Relaxed structures: I4/mmm In(110) on I4/mmm Pt2Si(101)

6 cells of In(110) on 5 of Pt2Si(101), with [1-11] along [1-3-1]; the film is strained by +4.8% and +1.3% in the plane and −4.7% along its normal. The learned potential PET-MAD placed the film on the substrate, for up to three pairs of terminations. DFT then relaxed up to 6 Å on each side of the interface, with the rest of the substrate held and the rest of the film rigid, and the same atoms of each slab alone.

The interface (In30Pt40Si20), relaxed in r2SCAN+rVV10:
90
Lattice="5.9068 3.5694 0 -7.8758 7.1388 0 0 0 35.84" pbc="T T F"
Pt 1.966 1.586 6.86
Pt -3.941 5.156 6.86
Pt -0.003 5.156 6.86
Pt 3.935 5.156 6.86
Pt -1.972 8.725 6.86
Si -0.001 0.376 7.339
Si -1.97 3.946 7.339
Si 1.967 3.946 7.339
Si -3.939 7.515 7.339
Si -0.002 7.515 7.339
Pt -0.002 2.788 8.299
Pt 3.936 2.788 8.299
Pt -5.909 6.358 8.299
Pt -1.971 6.358 8.299
Pt 1.967 6.358 8.299
Pt -0.001 0.418 9.875
Pt -1.97 3.987 9.875
Pt 1.968 3.987 9.875
Pt -3.939 7.556 9.875
Pt -0.001 7.556 9.875
Si -0.001 2.768 10.707
Si 3.937 2.768 10.707
Si -5.907 6.337 10.707
Si -1.97 6.337 10.707
Si 1.968 6.337 10.707
Pt 1.969 1.553 11.512
Pt -3.938 5.122 11.512
Pt 0 5.122 11.512
Pt 3.938 5.122 11.512
Pt -1.969 8.691 11.512
Pt 0 2.639 13.155
Pt 3.938 2.639 13.155
Pt -5.907 6.208 13.155
Pt -1.969 6.208 13.155
Pt 1.969 6.208 13.155
Si -1.967 8.556 13.95
Si 1.958 1.419 13.963
Si -3.93 4.977 13.95
Si 0.003 4.973 13.964
Si 3.93 4.979 13.985
Pt -0.013 0.195 14.804
Pt -1.965 3.74 14.802
Pt 1.974 3.754 14.821
Pt -3.945 7.335 14.769
Pt 0.002 7.324 14.778
Pt 1.95 1.358 16.397
Pt -3.923 4.92 16.375
Pt 0.001 4.912 16.397
Pt -1.97 8.51 16.369
Pt 3.94 4.922 16.456
Si -3.947 7.313 17.217
Si 0.025 7.288 17.231
Si -0.031 0.183 17.319
Si -1.967 3.698 17.304
Si 1.988 3.743 17.341
Pt 3.939 2.478 18.047
Pt -5.917 6.08 17.976
Pt -1.982 6.122 17.967
Pt 0.035 2.557 18.087
Pt 1.945 6.114 18.058
In -0.197 5.001 19.681
In -3.973 5.261 19.734
In -5.884 8.217 19.681
In -1.76 8.272 19.719
In 4.001 3.305 20.609
In 2.497 5.955 20.726
In -0.405 2.325 20.909
In -0.131 6.894 22.199
In -4.343 7.592 22.272
In -2.641 4.756 22.423
In -1.485 9.878 22.359
In 1.721 3.603 22.571
In 1.169 1.267 24.541
In 4.122 3.051 24.541
In -0.472 4.241 24.541
In -5.066 5.431 24.541
In 2.482 6.026 24.541
In -2.113 7.216 24.541
In -1.127 1.855 26.763
In 1.826 3.64 26.763
In -2.768 4.83 26.763
In 0.185 6.614 26.763
In -4.409 7.804 26.763
In -1.455 9.589 26.763
In 1.17 1.267 29.006
In 4.123 3.052 29.006
In -0.471 4.241 29.006
In -5.065 5.431 29.006
In 2.482 6.026 29.006
In -2.112 7.216 29.006

The strained slab of I4/mmm In(110) alone (In30), relaxed in r2SCAN+rVV10:
30
Lattice="5.9068 3.5694 0 -7.8758 7.1388 0 0 0 22.4" pbc="T T F"
In 1.16 1.24 6.735
In 4.113 3.025 6.735
In -0.481 4.215 6.735
In -5.075 5.404 6.735
In 2.472 5.999 6.735
In -2.122 7.189 6.735
In -1.137 1.831 8.979
In 1.816 3.615 8.979
In -2.778 4.805 8.979
In 0.176 6.59 8.979
In -4.419 7.78 8.979
In -1.465 9.564 8.979
In 1.161 1.237 11.2
In 4.114 3.022 11.2
In -0.48 4.212 11.2
In -5.075 5.402 11.2
In 2.473 5.997 11.2
In -2.121 7.186 11.2
In -1.136 1.826 13.421
In 1.818 3.61 13.421
In -2.777 4.8 13.421
In 0.177 6.585 13.421
In -4.417 7.775 13.421
In -1.464 9.559 13.421
In 1.161 1.237 15.665
In 4.115 3.022 15.665
In -0.48 4.212 15.665
In -5.074 5.402 15.665
In 2.474 5.997 15.665
In -2.12 7.186 15.665
